Relaxed structures: CuZn(110) on TaN-ended Ta2N(−12−11) (ε-Fe2N structure)

The metal film is strained to fit the substrate, and the learned potential PET-MAD placed it. DFT then relaxed the substrate's upper half and the film's two nearest planes, with the rest of the film rigid.

The strained film alone (32 Cu and 32 Zn atoms), relaxed in r2SCAN+rVV10:
64
Lattice="7.2167 0 0 -2.8489 14.1494 0 0 0 27.4967" pbc="T T F"
Zn 1.971 0.182 15.793
Zn 4.317 1.97 15.78
Zn -0.541 3.718 15.801
Zn 1.794 5.521 15.794
Zn 4.147 7.239 15.778
Zn -0.72 9.011 15.777
Zn 1.652 10.812 15.793
Zn 4.009 12.554 15.787
Cu 6.751 1.061 15.896
Cu 1.923 2.855 15.905
Cu 4.226 4.576 15.897
Cu -0.617 6.374 15.898
Cu 1.737 8.167 15.897
Cu 4.071 9.886 15.895
Cu -0.781 11.648 15.895
Cu 1.583 13.459 15.896
Cu 3.021 1.241 17.833
Zn 0.587 2.14 17.845
Cu 5.375 3.019 17.833
Cu 0.502 4.793 17.829
Zn 5.277 5.678 17.841
Cu 2.855 6.567 17.842
Zn 0.417 7.453 17.849
Cu 5.201 8.322 17.832
Cu 0.331 10.091 17.831
Zn -2.105 10.983 17.845
Cu 2.687 11.877 17.841
Zn 0.242 12.746 17.831
Cu -2.185 13.627 17.84
Zn 5.449 0.383 17.853
Zn 2.928 3.933 17.865
Zn 2.762 9.23 17.859
Zn 1.658 0.62 19.835
Cu 6.441 1.505 19.835
Zn 4.008 2.389 19.835
Cu 1.575 3.273 19.835
Zn 6.358 4.158 19.835
Cu 3.925 5.042 19.835
Zn 1.492 5.926 19.835
Cu -0.942 6.811 19.835
Zn 3.842 7.695 19.835
Cu 1.409 8.579 19.835
Zn -1.025 9.464 19.835
Cu 3.759 10.348 19.835
Zn 1.325 11.232 19.835
Cu -1.108 12.117 19.835
Zn 3.676 13.001 19.835
Cu 1.242 13.885 19.835
Zn 5.266 0.62 21.89
Cu 2.833 1.505 21.89
Zn 0.4 2.389 21.89
Cu 5.183 3.273 21.89
Zn 2.75 4.158 21.89
Cu 0.317 5.042 21.89
Zn 5.1 5.926 21.89
Cu 2.667 6.811 21.89
Zn 0.233 7.695 21.89
Cu 5.017 8.579 21.89
Zn 2.584 9.464 21.89
Cu 0.15 10.348 21.89
Zn 4.934 11.232 21.89
Cu 2.501 12.117 21.89
Zn 0.067 13.001 21.89
Cu -2.366 13.885 21.89

The substrate's slab alone (24 N and 48 Ta atoms), relaxed in r2SCAN+rVV10:
72
Lattice="7.2167 0 0 -2.8489 14.1494 0 0 0 27.4967" pbc="T T F"
N 6.69 0.43 5.5
N 5.266 7.505 5.5
N -0.261 4.167 6.297
Ta -0.525 6.339 6.347
N 1.656 6.509 6.298
N -1.685 11.241 6.297
Ta -1.95 13.413 6.347
N 0.232 13.583 6.298
Ta 2.795 1.505 6.499
Ta 4.869 4.039 6.504
Ta 1.37 8.58 6.499
Ta 3.445 11.113 6.504
Ta -0.062 2.023 6.606
Ta 3.796 6.739 6.606
Ta -1.487 9.098 6.606
Ta 2.372 13.814 6.606
Ta 1.805 4.431 6.736
Ta 0.38 11.505 6.736
N 3.317 3.191 7.622
N 1.892 10.266 7.622
Ta 4.836 1.95 8.574
Ta -0.414 4.303 8.619
Ta 1.492 6.631 8.619
Ta 3.411 9.024 8.574
Ta -1.838 11.378 8.619
Ta 0.067 13.706 8.619
N -0.253 2.177 8.788
N 3.608 6.893 8.788
N -1.678 9.251 8.788
N 2.184 13.968 8.788
Ta 7.17 0.038 8.975
Ta 1.884 2.397 8.974
Ta 3.814 4.754 8.974
Ta 5.746 7.113 8.975
Ta 0.46 9.472 8.974
Ta 2.39 11.829 8.974
N 0.001 5.907 9.959
N -1.424 12.982 9.959
Ta -0.457 2.344 10.932
Ta 1.467 4.707 10.914
Ta 3.403 7.059 10.931
Ta -1.881 9.418 10.932
Ta 0.042 11.781 10.914
Ta 1.978 14.133 10.931
N 1.685 2.59 11.16
N 3.584 4.91 11.16
N 0.261 9.665 11.16
N 2.16 11.985 11.16
Ta 1.853 0.436 11.288
Ta 3.825 2.776 11.315
Ta 5.729 5.171 11.288
Ta 0.428 7.511 11.288
Ta 2.401 9.85 11.315
Ta 4.305 12.246 11.288
N 5.332 1.541 12.314
N 3.908 8.615 12.314
Ta 6.848 0.3 13.18
Ta 1.475 2.693 13.248
Ta 3.443 5.096 13.248
Ta 5.424 7.375 13.18
Ta 0.051 9.767 13.248
Ta 2.018 12.17 13.248
Ta 3.791 0.716 13.467
Ta 5.837 3.216 13.465
Ta 0.529 5.474 13.455
Ta 2.366 7.79 13.467
Ta 4.413 10.291 13.465
Ta -0.896 12.549 13.455
N 1.712 0.566 13.633
N 5.575 5.284 13.633
N 0.287 7.64 13.633
N 4.15 12.359 13.633

The strained film alone (32 Cu and 32 Zn atoms), relaxed in r2SCAN+rVV10:
64
Lattice="7.2167 0 0 -2.8489 14.1494 0 0 0 27.4967" pbc="T T F"
Zn 2.284 0.871 15.892
Zn 4.634 2.639 15.892
Zn -0.233 4.408 15.892
Zn 2.117 6.177 15.892
Zn 4.468 7.945 15.892
Zn -0.399 9.714 15.892
Zn 1.951 11.483 15.892
Zn 4.301 13.251 15.892
Cu -0.15 1.755 16.001
Cu 2.2 3.524 16.001
Cu 4.551 5.293 16.001
Cu -0.316 7.061 16.001
Cu 2.034 8.83 16.001
Cu 4.384 10.599 16.001
Cu -0.482 12.367 16.001
Cu 1.868 14.136 16.001
Cu 3.456 1.76 17.939
Cu 5.806 3.529 17.939
Cu 0.939 5.298 17.939
Cu 3.29 7.066 17.939
Cu -1.577 8.835 17.939
Cu 0.773 10.604 17.939
Cu 3.123 12.372 17.939
Cu -1.743 14.141 17.939
Zn 5.889 0.875 17.959
Zn 1.023 2.644 17.959
Zn 3.373 4.413 17.959
Zn 5.723 6.181 17.959
Zn 0.856 7.95 17.959
Zn 3.207 9.719 17.959
Zn -1.66 11.487 17.959
Zn 0.69 13.256 17.959
Zn 2.284 0.874 19.948
Cu -0.15 1.758 19.948
Zn 4.634 2.643 19.948
Cu 2.2 3.527 19.948
Zn -0.233 4.412 19.948
Cu 4.551 5.296 19.948
Zn 2.117 6.18 19.948
Cu -0.316 7.064 19.948
Zn 4.468 7.949 19.948
Cu 2.034 8.833 19.948
Zn -0.399 9.718 19.948
Cu 4.384 10.602 19.948
Zn 1.951 11.486 19.948
Cu -0.482 12.371 19.948
Zn 4.301 13.255 19.948
Cu 1.868 14.139 19.948
Zn 5.892 0.874 22.004
Cu 3.459 1.758 22.004
Zn 1.025 2.643 22.004
Cu 5.809 3.527 22.004
Zn 3.376 4.412 22.004
Cu 0.942 5.296 22.004
Zn 5.726 6.18 22.004
Cu 3.292 7.064 22.004
Zn 0.859 7.949 22.004
Cu -1.574 8.833 22.004
Zn 3.209 9.718 22.004
Cu 0.776 10.602 22.004
Zn -1.657 11.486 22.004
Cu 3.126 12.37 22.004
Zn 0.693 13.255 22.004
Cu -1.74 14.139 22.004
